Relaxed surfaces of Cu2SO5 (C2/m)

Miller indices refer to the conventional cell with roughly a = 9.4 Å, b = 6.3 Å, c = 7.6 Å, beta = 122.3°. A slab's termination, or an adsorbate's site, needn't be the most stable one. Unless it was free, the lattice is the bulk crystal's, which may come from another functional.

A (10-1) slab (16 Cu, 40 O and 8 S atoms), relaxed in r2SCAN:
64
Lattice="6.3046 0 0 0 8.3098 0 0 0 28.3529" pbc="T T F"
O 3.147 2.037 7.058
O 0.013 7.394 7.938
O 0.001 2.809 8.112
Cu 0.002 0.904 8.231
S 3.156 1.47 8.365
O 1.959 0.566 8.619
O 4.353 0.556 8.596
O 1.217 4.821 8.576
O 5.098 4.827 8.592
Cu 1.551 6.833 8.769
Cu 4.767 6.859 8.76
S 0.006 4.015 8.954
O 3.178 2.469 9.463
Cu 3.16 4.38 9.471
O 3.163 6.293 9.551
O 0.014 3.709 10.381
O 6.301 7.137 10.745
O 3.163 4.437 11.472
Cu 3.144 6.329 11.571
O 3.162 8.237 11.655
S 6.3 6.728 12.146
O 1.934 1.894 12.251
O 4.363 1.902 12.255
Cu 1.573 3.908 12.325
Cu 4.726 3.889 12.371
O 1.21 5.9 12.457
O 5.085 5.904 12.458
S 3.15 1.074 12.579
Cu 6.302 1.468 13.13
O 0.005 7.87 13.073
O 0.011 3.363 13.229
O 3.151 0.686 13.982
O 3.151 4.181 14.371
O 0.011 1.503 15.124
Cu 6.302 3.399 15.223
O 0.005 5.307 15.28
S 3.15 3.793 15.774
O 1.21 7.276 15.896
O 5.085 7.272 15.895
Cu 1.573 0.958 16.028
Cu 4.726 0.977 15.982
O 1.934 2.972 16.102
O 4.363 2.965 16.098
S 6.3 6.448 16.207
O 3.162 4.94 16.698
Cu 3.144 6.847 16.782
O 3.163 0.429 16.881
O 6.301 6.039 17.607
O 0.014 1.157 17.971
O 3.163 6.883 18.802
Cu 3.16 0.486 18.882
O 3.178 2.397 18.89
S 0.006 0.852 19.399
Cu 1.551 6.344 19.583
Cu 4.767 6.318 19.593
O 1.959 4.301 19.734
O 1.217 0.045 19.776
O 5.098 0.039 19.761
O 4.353 4.311 19.757
S 3.156 3.397 19.988
Cu 0.002 3.962 20.122
O 0.001 2.058 20.241
O 0.013 5.783 20.415
O 3.147 2.83 21.295
